Relaxed structures from a DFT study of Ru at the coincidence interface of Cu(111) with β-Si3N4(0001)

They can include metastable forms and reference structures, such as a clean host or a free molecule. Learned potentials proposed many of the starting structures, and made any amorphous part.

A slab (Cu59N32RuSi24), relaxed in r2SCAN with the first 23 atoms held:
116
Lattice="7.5849 0 0 -3.7924 6.5687 0 0 0 37.65" pbc="T T F"
N 2.398 0.211 15.464
N 6.218 1.977 15.464
Si 0.215 2.674 15.516
N 0.006 4.386 15.549
N 2.779 4.402 15.464
Si -1.581 5.061 15.516
Si 1.384 5.423 15.516
Si 2.376 1.151 16.909
Si 5.415 1.488 16.909
N 1.024 2.183 16.947
N 3.798 2.197 16.91
Si 3.604 3.951 16.909
N -2.411 4.607 16.947
N 1.406 6.37 16.947
Cu 0.073 2.856 18.585
Cu -1.353 5.094 18.585
Cu 1.298 5.21 18.585
Cu 3.698 0.677 18.944
Cu 5.165 2.87 18.944
Cu 2.532 3.043 18.944
Cu 1.276 0.68 18.962
Cu 6.373 0.77 18.962
Cu 3.747 5.14 18.962
N 0.006 4.386 6.497
N 2.367 0.26 6.712
N 6.191 1.925 6.712
N 2.837 4.404 6.713
Si -0.025 2.71 6.967
Si 1.473 5.197 6.967
Si -1.431 5.251 6.967
Si 2.403 1.184 8.116
Si 5.373 1.495 8.116
Si 3.619 3.911 8.116
N 3.798 2.196 8.157
N 1.031 2.269 8.218
N -2.34 4.557 8.218
N 1.327 6.332 8.218
N 2.35 0.248 9.64
N 6.21 1.916 9.64
N 0.006 4.386 9.644
N 2.835 4.425 9.641
Si 0.184 2.659 9.695
Si -1.579 5.095 9.695
Si 1.412 5.404 9.695
Si 2.412 1.17 11.101
Si 5.38 1.509 11.101
N 1.013 2.193 11.132
N 3.798 2.197 11.111
Si 3.603 3.91 11.101
N -2.397 4.61 11.132
N 1.402 6.355 11.132
N 2.387 0.226 12.563
N 6.211 1.96 12.563
Si 0.203 2.672 12.588
N 0.006 4.386 12.589
N 2.797 4.404 12.563
Si -1.577 5.072 12.588
Si 1.392 5.414 12.588
Si 2.409 1.169 14.017
Si 5.383 1.508 14.017
N 1.011 2.185 14.038
N 3.798 2.196 14.043
Si 3.603 3.913 14.017
N -2.403 4.617 14.038
N 1.41 6.357 14.038
Cu 0.001 4.386 20.654
Cu -1.219 2.213 20.943
Cu 1.26 2.21 20.924
Cu -2.516 4.382 20.929
Cu 2.491 4.413 20.94
Cu -1.269 6.525 20.937
Cu 1.255 6.566 20.929
Cu 0.002 0.007 20.981
Cu 3.795 2.195 20.957
Cu -0.004 1.474 23.008
Cu 2.514 1.456 22.98
Cu 5.059 1.47 22.99
Cu -1.257 3.667 22.963
Cu 1.237 3.667 22.956
Cu 3.778 3.665 22.988
Cu -2.532 5.842 23.008
Cu -0.008 5.829 22.96
Cu 2.515 5.848 23.003
Cu 3.781 0.735 25.034
Cu 2.507 2.926 25.033
Cu 5.044 2.934 25.041
Cu 1.244 5.117 25.047
Cu 1.242 0.737 25.064
Cu 6.308 0.735 25.062
Cu -0.012 2.934 25.053
Cu -1.274 5.114 25.052
Cu 3.783 5.12 25.06
Cu 2.507 0.009 27.098
Cu 5.033 0.009 27.109
Cu 7.556 0.004 27.146
Cu 1.243 2.199 27.107
Cu 3.775 2.199 27.091
Cu 6.306 2.207 27.104
Cu -0.019 4.388 27.124
Cu 2.508 4.387 27.1
Cu 5.047 4.39 27.112
Cu 2.499 1.462 29.133
Cu 5.053 1.486 29.14
Cu 3.793 3.663 29.137
Cu -0.015 1.511 29.184
Cu 1.216 3.649 29.182
Cu -1.266 3.669 29.198
Cu -2.509 5.834 29.18
Cu -0.045 5.829 29.18
Ru 2.471 5.828 29.288
Cu 1.273 0.753 31.134
Cu 3.793 0.788 31.124
Cu 2.56 2.918 31.122
Cu 5.016 2.917 31.149
Cu 6.327 0.787 31.217
Cu 3.832 5.115 31.213

A slab (Cu59N32RuSi24, net moment 1.3 μB), relaxed in r2SCAN with the first 23 atoms held:
116
Lattice="7.5849 0 0 -3.7924 6.5687 0 0 0 37.65" pbc="T T F"
N 2.398 0.211 15.464
N 6.218 1.977 15.464
Si 0.215 2.674 15.516
N 0.006 4.386 15.549
N 2.779 4.402 15.464
Si -1.581 5.061 15.516
Si 1.384 5.423 15.516
Si 2.376 1.151 16.909
Si 5.415 1.488 16.909
N 1.024 2.183 16.947
N 3.798 2.197 16.91
Si 3.604 3.951 16.909
N -2.411 4.607 16.947
N 1.406 6.37 16.947
Cu 0.073 2.856 18.585
Cu -1.353 5.094 18.585
Cu 1.298 5.21 18.585
Cu 3.698 0.677 18.944
Cu 5.165 2.87 18.944
Cu 2.532 3.043 18.944
Cu 1.276 0.68 18.962
Cu 6.373 0.77 18.962
Cu 3.747 5.14 18.962
N 0.006 4.386 6.497
N 2.367 0.26 6.713
N 6.191 1.925 6.713
N 2.837 4.404 6.713
Si -0.025 2.709 6.967
Si 1.473 5.197 6.967
Si -1.43 5.251 6.967
Si 2.404 1.184 8.117
Si 5.373 1.495 8.117
Si 3.619 3.911 8.117
N 3.799 2.196 8.158
N 1.031 2.269 8.218
N -2.34 4.557 8.218
N 1.327 6.332 8.218
N 2.35 0.248 9.641
N 6.21 1.916 9.641
N 0.006 4.386 9.645
N 2.835 4.425 9.641
Si 0.184 2.659 9.695
Si -1.579 5.095 9.695
Si 1.413 5.404 9.695
Si 2.412 1.17 11.101
Si 5.38 1.509 11.101
N 1.014 2.193 11.132
N 3.798 2.196 11.111
Si 3.603 3.91 11.101
N -2.397 4.61 11.132
N 1.402 6.355 11.132
N 2.387 0.226 12.563
N 6.211 1.96 12.563
Si 0.203 2.672 12.588
N 0.006 4.386 12.589
N 2.797 4.404 12.563
Si -1.577 5.072 12.588
Si 1.392 5.414 12.588
Si 2.41 1.169 14.017
Si 5.383 1.508 14.017
N 1.011 2.185 14.038
N 3.798 2.196 14.043
Si 3.603 3.913 14.017
N -2.403 4.617 14.038
N 1.41 6.357 14.038
Cu 0.007 4.388 20.654
Cu -1.212 2.216 20.94
Cu 1.269 2.209 20.927
Cu -2.508 4.382 20.926
Cu 2.499 4.417 20.941
Cu -1.264 6.527 20.939
Cu 1.261 6.567 20.927
Cu 0.006 0.01 20.98
Cu 3.799 2.197 20.957
Cu 0.007 1.475 23.007
Cu 2.527 1.458 22.987
Cu 5.071 1.471 22.988
Cu -1.245 3.67 22.959
Cu 1.251 3.668 22.954
Cu 3.789 3.668 22.988
Cu -2.523 5.843 23.004
Cu 0.003 5.83 22.959
Cu 2.526 5.851 23.005
Cu 3.797 0.737 25.037
Cu 0.005 2.936 25.047
Cu 2.524 2.93 25.034
Cu 5.059 2.938 25.036
Cu -1.261 5.117 25.046
Cu 1.261 5.121 25.046
Cu 1.261 0.747 25.064
Cu 6.322 0.739 25.063
Cu 3.792 5.122 25.063
Cu 0.005 0.01 27.126
Cu 2.528 0.009 27.099
Cu 5.056 0.013 27.109
Cu -1.264 2.204 27.098
Cu 1.268 2.213 27.128
Cu 3.795 2.2 27.093
Cu -2.524 4.395 27.108
Cu -0.001 4.393 27.114
Cu 2.521 4.387 27.117
Cu 2.537 1.438 29.147
Cu 5.073 1.466 29.145
Cu 3.825 3.673 29.147
Cu -0.016 1.478 29.17
Cu -1.259 3.67 29.184
Cu -2.497 5.835 29.195
Cu -0.006 5.845 29.185
Cu 2.519 5.863 29.17
Ru 1.256 3.669 29.305
Cu 1.255 0.765 31.134
Cu 3.828 0.755 31.145
Cu 5.065 2.899 31.144
Cu 3.772 5.12 31.135
Cu 6.331 0.737 31.15
Cu 2.647 2.865 31.204

A slab (Cu59N32RuSi24, net moment 1.7 μB), relaxed in r2SCAN with the first 23 atoms held:
116
Lattice="7.5849 0 0 -3.7924 6.5687 0 0 0 37.65" pbc="T T F"
N 2.398 0.211 15.464
N 6.218 1.977 15.464
Si 0.215 2.674 15.516
N 0.006 4.386 15.549
N 2.779 4.402 15.464
Si -1.581 5.061 15.516
Si 1.384 5.423 15.516
Si 2.376 1.151 16.909
Si 5.415 1.488 16.909
N 1.024 2.183 16.947
N 3.798 2.197 16.91
Si 3.604 3.951 16.909
N -2.411 4.607 16.947
N 1.406 6.37 16.947
Cu 0.073 2.856 18.585
Cu -1.353 5.094 18.585
Cu 1.298 5.21 18.585
Cu 3.698 0.677 18.944
Cu 5.165 2.87 18.944
Cu 2.532 3.043 18.944
Cu 1.276 0.68 18.962
Cu 6.373 0.77 18.962
Cu 3.747 5.14 18.962
N 0.006 4.386 6.497
N 2.367 0.26 6.713
N 6.191 1.925 6.713
N 2.837 4.405 6.713
Si -0.025 2.71 6.967
Si 1.474 5.198 6.967
Si -1.43 5.251 6.967
Si 2.404 1.184 8.117
Si 5.373 1.495 8.117
Si 3.619 3.911 8.117
N 3.799 2.197 8.158
N 1.031 2.269 8.218
N -2.34 4.557 8.218
N 1.327 6.333 8.218
N 2.35 0.248 9.641
N 6.211 1.916 9.641
N 0.006 4.386 9.645
N 2.835 4.426 9.641
Si 0.184 2.659 9.695
Si -1.579 5.095 9.695
Si 1.413 5.404 9.695
Si 2.412 1.171 11.101
Si 5.38 1.509 11.101
N 1.014 2.193 11.132
N 3.798 2.197 11.111
Si 3.603 3.911 11.101
N -2.397 4.61 11.132
N 1.401 6.355 11.132
N 2.387 0.226 12.563
N 6.211 1.96 12.564
Si 0.203 2.672 12.588
N 0.006 4.386 12.589
N 2.797 4.405 12.563
Si -1.577 5.072 12.588
Si 1.392 5.414 12.588
Si 2.41 1.169 14.017
Si 5.383 1.508 14.017
N 1.011 2.185 14.038
N 3.798 2.197 14.043
Si 3.603 3.913 14.017
N -2.403 4.617 14.038
N 1.41 6.357 14.038
Cu 0.005 4.387 20.652
Cu -1.214 2.215 20.942
Cu 1.268 2.209 20.926
Cu -2.509 4.383 20.926
Cu 2.496 4.416 20.939
Cu -1.265 6.527 20.94
Cu 1.26 6.567 20.929
Cu 0.005 0.008 20.982
Cu 3.797 2.197 20.958
Cu 0.005 1.476 23.007
Cu 2.524 1.457 22.986
Cu 5.068 1.471 22.989
Cu -1.247 3.669 22.961
Cu 1.247 3.669 22.953
Cu 3.788 3.669 22.984
Cu -2.523 5.842 23.008
Cu 0.001 5.829 22.961
Cu 2.524 5.848 23.006
Cu 3.794 0.735 25.038
Cu 2.52 2.93 25.024
Cu 5.057 2.938 25.037
Cu 1.256 5.117 25.05
Cu 1.261 0.74 25.064
Cu 6.322 0.736 25.059
Cu 0.001 2.938 25.05
Cu -1.26 5.115 25.057
Cu 3.795 5.122 25.063
Cu -0.005 0.011 27.135
Cu 2.525 0.01 27.113
Cu 5.049 0.008 27.107
Cu -1.268 2.207 27.096
Cu 1.259 2.206 27.107
Cu 3.782 2.204 27.088
Cu -2.529 4.393 27.121
Cu -0.007 4.391 27.143
Cu 2.521 4.391 27.096
Cu 2.508 1.467 29.142
Cu 5.052 1.471 29.12
Cu 3.782 3.678 29.142
Cu 0 1.514 29.176
Cu -1.256 3.667 29.21
Cu 1.245 3.671 29.186
Cu -2.503 5.837 29.191
Cu -0.004 5.835 29.212
Cu 2.492 5.824 29.177
Cu 2.553 2.917 31.136
Cu 5.001 2.932 31.15
Cu 1.281 0.742 31.155
Ru 6.309 0.743 31.19
Cu 3.76 0.786 31.153
Cu 3.806 5.105 31.156

A slab (Cu60N32RuSi24, net moment 2 μB), relaxed in r2SCAN with the first 23 atoms held:
117
Lattice="7.5849 0 0 -3.7924 6.5687 0 0 0 37.65" pbc="T T F"
N 2.398 0.211 15.464
N 6.218 1.977 15.464
Si 0.215 2.674 15.516
N 0.006 4.386 15.549
N 2.779 4.402 15.464
Si -1.581 5.061 15.516
Si 1.384 5.423 15.516
Si 2.376 1.151 16.909
Si 5.415 1.488 16.909
N 1.024 2.183 16.947
N 3.798 2.197 16.91
Si 3.604 3.951 16.909
N -2.411 4.607 16.947
N 1.406 6.37 16.947
Cu 0.073 2.856 18.585
Cu -1.353 5.094 18.585
Cu 1.298 5.21 18.585
Cu 3.698 0.677 18.944
Cu 5.165 2.87 18.944
Cu 2.532 3.043 18.944
Cu 1.276 0.68 18.962
Cu 6.373 0.77 18.962
Cu 3.747 5.14 18.962
Ru 0.358 0.136 6.171
N -0.042 4.277 6.479
N 6.351 1.587 6.749
Si 0.184 2.485 6.735
N 2.309 0.211 6.81
N 2.866 4.651 6.754
Si -1.624 5.102 6.76
Si 1.333 5.14 7.026
Si 5.38 1.439 8.126
N 3.832 2.224 8.071
Si 3.628 3.95 8.129
Si 2.444 1.215 8.181
N 1.088 2.307 8.232
N -2.325 4.507 8.234
N 1.182 6.308 8.251
N 6.221 1.879 9.622
N 2.826 4.44 9.64
N 2.367 0.243 9.651
Si 0.19 2.652 9.67
N 0 4.365 9.68
Si -1.571 5.081 9.671
Si 1.378 5.391 9.723
Si 2.407 1.17 11.11
Si 5.382 1.506 11.096
N 1.006 2.183 11.127
N 3.798 2.2 11.085
Si 3.607 3.919 11.099
N -2.397 4.619 11.125
N 1.395 6.355 11.145
N 2.392 0.226 12.568
N 6.207 1.962 12.558
Si 0.203 2.671 12.583
N 0.006 4.385 12.597
N 2.797 4.402 12.563
Si -1.577 5.072 12.584
Si 1.39 5.412 12.597
Si 2.408 1.17 14.019
Si 5.383 1.509 14.016
N 1.008 2.183 14.036
N 3.798 2.197 14.039
Si 3.604 3.914 14.017
N -2.403 4.618 14.036
N 1.413 6.358 14.041
Cu 0.005 4.387 20.654
Cu -1.215 2.215 20.94
Cu 1.266 2.21 20.926
Cu -2.511 4.383 20.927
Cu 2.495 4.416 20.94
Cu -1.266 6.528 20.94
Cu 1.258 6.567 20.927
Cu 0.004 0.008 20.982
Cu 3.797 2.197 20.958
Cu 0.002 1.477 23.006
Cu 2.522 1.46 22.987
Cu 5.067 1.471 22.989
Cu -1.251 3.67 22.96
Cu 1.245 3.669 22.956
Cu 3.783 3.669 22.988
Cu -2.527 5.843 23.007
Cu -0.002 5.832 22.959
Cu 2.52 5.85 23.005
Cu 3.792 0.737 25.037
Cu -0.002 2.937 25.05
Cu 2.516 2.931 25.035
Cu 5.053 2.938 25.037
Cu 1.253 5.12 25.049
Cu 1.254 0.742 25.062
Cu 6.319 0.737 25.062
Cu -1.266 5.116 25.051
Cu 3.79 5.125 25.061
Cu 2.519 0.012 27.103
Cu 5.047 0.011 27.11
Cu 7.575 0.013 27.141
Cu -1.272 2.205 27.1
Cu 1.253 2.206 27.111
Cu 3.782 2.203 27.096
Cu -2.535 4.395 27.112
Cu -0.01 4.392 27.124
Cu 2.517 4.394 27.1
Cu 2.497 1.465 29.137
Cu 5.06 1.467 29.137
Cu 3.777 3.685 29.137
Cu -0.016 1.512 29.185
Cu -1.263 3.674 29.186
Cu 1.235 3.676 29.188
Cu -2.512 5.839 29.184
Cu -0.015 5.836 29.186
Cu 2.483 5.835 29.187
Cu 1.248 0.745 31.134
Cu 6.308 0.742 31.136
Cu 3.779 0.787 31.123
Cu 2.553 2.912 31.124
Cu 5.005 2.912 31.123
Cu 3.782 5.127 31.135

A slab (Cu60N32RuSi24, net moment 2.1 μB), relaxed in r2SCAN with the first 23 atoms held:
117
Lattice="7.5849 0 0 -3.7924 6.5687 0 0 0 37.65" pbc="T T F"
N 2.398 0.211 15.464
N 6.218 1.977 15.464
Si 0.215 2.674 15.516
N 0.006 4.386 15.549
N 2.779 4.402 15.464
Si -1.581 5.061 15.516
Si 1.384 5.423 15.516
Si 2.376 1.151 16.909
Si 5.415 1.488 16.909
N 1.024 2.183 16.947
N 3.798 2.197 16.91
Si 3.604 3.951 16.909
N -2.411 4.607 16.947
N 1.406 6.37 16.947
Cu 0.073 2.856 18.585
Cu -1.353 5.094 18.585
Cu 1.298 5.21 18.585
Cu 3.698 0.677 18.944
Cu 5.165 2.87 18.944
Cu 2.532 3.043 18.944
Cu 1.276 0.68 18.962
Cu 6.373 0.77 18.962
Cu 3.747 5.14 18.962
Ru 4.377 1.083 5.857
N -0.022 4.413 6.478
N 2.506 0.314 6.675
N 6.176 1.916 6.715
N 2.752 4.563 6.693
Si 1.449 5.595 6.708
Si -0.044 2.781 6.95
Si -1.417 5.261 6.932
N 3.792 2.268 8.046
Si 3.542 4.029 8.047
Si 2.391 1.24 8.137
Si 5.367 1.49 8.208
N 0.977 2.25 8.201
N -2.389 4.667 8.179
N 1.353 6.369 8.312
N 2.349 0.284 9.62
N -0.016 4.406 9.635
N 2.815 4.403 9.631
N 6.194 1.979 9.67
Si 0.176 2.694 9.704
Si -1.593 5.124 9.676
Si 1.41 5.404 9.694
Si 2.406 1.187 11.104
Si 5.376 1.505 11.124
N 1.006 2.204 11.127
N 3.799 2.201 11.085
Si 3.6 3.918 11.087
N -2.411 4.643 11.112
N 1.41 6.354 11.144
N 2.384 0.234 12.554
N 6.207 1.968 12.571
Si 0.199 2.68 12.594
N 0.001 4.392 12.58
N 2.795 4.396 12.557
Si -1.583 5.081 12.581
Si 1.395 5.414 12.593
Si 2.409 1.17 14.021
Si 5.381 1.507 14.026
N 1.01 2.187 14.033
N 3.798 2.196 14.033
Si 3.602 3.914 14.018
N -2.405 4.622 14.029
N 1.411 6.356 14.038
Cu 0.005 4.387 20.653
Cu -1.215 2.215 20.941
Cu 1.267 2.21 20.926
Cu -2.511 4.383 20.926
Cu 2.494 4.415 20.94
Cu -1.266 6.528 20.94
Cu 1.258 6.567 20.927
Cu 0.005 0.008 20.981
Cu 3.797 2.197 20.958
Cu 0.002 1.477 23.006
Cu 2.522 1.46 22.987
Cu 5.067 1.471 22.989
Cu -1.25 3.67 22.96
Cu 1.245 3.669 22.956
Cu 3.783 3.669 22.988
Cu -2.527 5.843 23.007
Cu -0.001 5.831 22.959
Cu 2.521 5.85 23.005
Cu 3.792 0.737 25.037
Cu -0.002 2.936 25.05
Cu 2.516 2.93 25.035
Cu 5.054 2.938 25.037
Cu 1.254 5.12 25.049
Cu 1.255 0.742 25.062
Cu 6.319 0.737 25.062
Cu -1.265 5.116 25.051
Cu 3.791 5.125 25.061
Cu 2.52 0.011 27.103
Cu 5.048 0.011 27.11
Cu 7.575 0.013 27.141
Cu -1.271 2.205 27.1
Cu 1.253 2.206 27.111
Cu 3.783 2.202 27.096
Cu -2.534 4.394 27.112
Cu -0.009 4.392 27.124
Cu 2.518 4.394 27.1
Cu 2.498 1.464 29.137
Cu 5.061 1.466 29.137
Cu 3.777 3.684 29.137
Cu -0.015 1.512 29.185
Cu -1.262 3.674 29.186
Cu 1.235 3.676 29.188
Cu -2.511 5.839 29.184
Cu -0.015 5.836 29.186
Cu 2.483 5.834 29.187
Cu 1.248 0.745 31.134
Cu 6.309 0.742 31.136
Cu 3.78 0.786 31.123
Cu 2.554 2.912 31.124
Cu 5.006 2.912 31.123
Cu 3.782 5.126 31.135

A slab (Cu59N32RuSi24, net moment 2 μB), relaxed in r2SCAN with the first 23 atoms held:
116
Lattice="7.5849 0 0 -3.7924 6.5687 0 0 0 37.65" pbc="T T F"
N 2.398 0.211 15.464
N 6.218 1.977 15.464
Si 0.215 2.674 15.516
N 0.006 4.386 15.549
N 2.779 4.402 15.464
Si -1.581 5.061 15.516
Si 1.384 5.423 15.516
Si 2.376 1.151 16.909
Si 5.415 1.488 16.909
N 1.024 2.183 16.947
N 3.798 2.197 16.91
Si 3.604 3.951 16.909
N -2.411 4.607 16.947
N 1.406 6.37 16.947
Cu 0.073 2.856 18.585
Cu -1.353 5.094 18.585
Cu 1.298 5.21 18.585
Cu 3.698 0.677 18.944
Cu 5.165 2.87 18.944
Cu 2.532 3.043 18.944
Cu 1.276 0.68 18.962
Cu 6.373 0.77 18.962
Cu 3.747 5.14 18.962
Ru 7.304 0.247 6.171
N 0.125 4.399 6.479
N 3.05 4.712 6.749
Si 1.564 5.491 6.736
N 2.14 0.162 6.754
N 6.262 1.899 6.81
Si 0.201 2.616 6.76
Si -1.31 5.159 7.026
Si 2.365 1.172 8.129
N 3.758 2.211 8.071
Si 3.664 3.945 8.126
Si 5.326 1.514 8.181
N 1.067 2.307 8.234
N 1.266 6.362 8.232
N -2.246 4.443 8.251
N 2.341 0.232 9.64
N 2.862 4.453 9.622
N 6.206 1.933 9.652
Si 0.192 2.673 9.671
N 0.028 4.391 9.68
Si -1.551 5.072 9.723
Si 1.416 5.412 9.67
Si 2.402 1.17 11.099
Si 5.383 1.505 11.11
N 1.005 2.189 11.125
N 3.795 2.195 11.085
Si 3.605 3.913 11.096
N -2.394 4.604 11.145
N 1.414 6.354 11.127
N 2.389 0.226 12.563
N 6.208 1.964 12.568
Si 0.204 2.672 12.584
N 0.007 4.387 12.597
N 2.797 4.399 12.558
Si -1.574 5.072 12.597
Si 1.393 5.414 12.583
Si 2.409 1.17 14.017
Si 5.383 1.506 14.019
N 1.01 2.184 14.036
N 3.798 2.196 14.039
Si 3.602 3.912 14.016
N -2.405 4.618 14.041
N 1.413 6.355 14.036
Cu 0.005 4.387 20.654
Cu -1.215 2.214 20.941
Cu 1.266 2.209 20.927
Cu -2.511 4.382 20.926
Cu 2.495 4.416 20.941
Cu -1.266 6.527 20.939
Cu 1.259 6.566 20.927
Cu 0.004 0.008 20.982
Cu 3.796 2.197 20.957
Cu 0.001 1.476 23.009
Cu 2.522 1.459 22.989
Cu 5.067 1.471 22.987
Cu -1.25 3.669 22.958
Cu 1.245 3.669 22.955
Cu 3.783 3.669 22.989
Cu -2.528 5.843 23.005
Cu 0 5.83 22.957
Cu 2.519 5.85 23.007
Cu 3.794 0.735 25.035
Cu 2.514 2.931 25.039
Cu 5.055 2.936 25.034
Cu -1.265 5.116 25.04
Cu 1.252 0.742 25.065
Cu 6.319 0.737 25.065
Cu 0 2.935 25.052
Cu 1.256 5.118 25.051
Cu 3.787 5.127 25.064
Cu 2.519 0.01 27.087
Cu 5.053 0.007 27.113
Cu -1.267 2.203 27.103
Cu 1.246 2.207 27.127
Cu 3.781 2.203 27.086
Cu -2.534 4.396 27.096
Cu -0.01 4.392 27.112
Cu 2.513 4.399 27.116
Cu 7.565 0.019 27.155
Cu 2.504 1.465 29.118
Cu 5.084 1.453 29.128
Cu 3.78 3.68 29.117
Cu -1.254 3.668 29.158
Cu 1.234 3.677 29.205
Cu -2.52 5.845 29.151
Cu -0.005 5.831 29.16
Cu -0.036 1.494 29.258
Cu 2.489 5.864 29.263
Cu 1.353 0.68 31.106
Cu 3.808 0.769 31.07
Cu 2.59 2.892 31.112
Cu 5.035 2.899 31.069
Cu 3.897 5.069 31.107
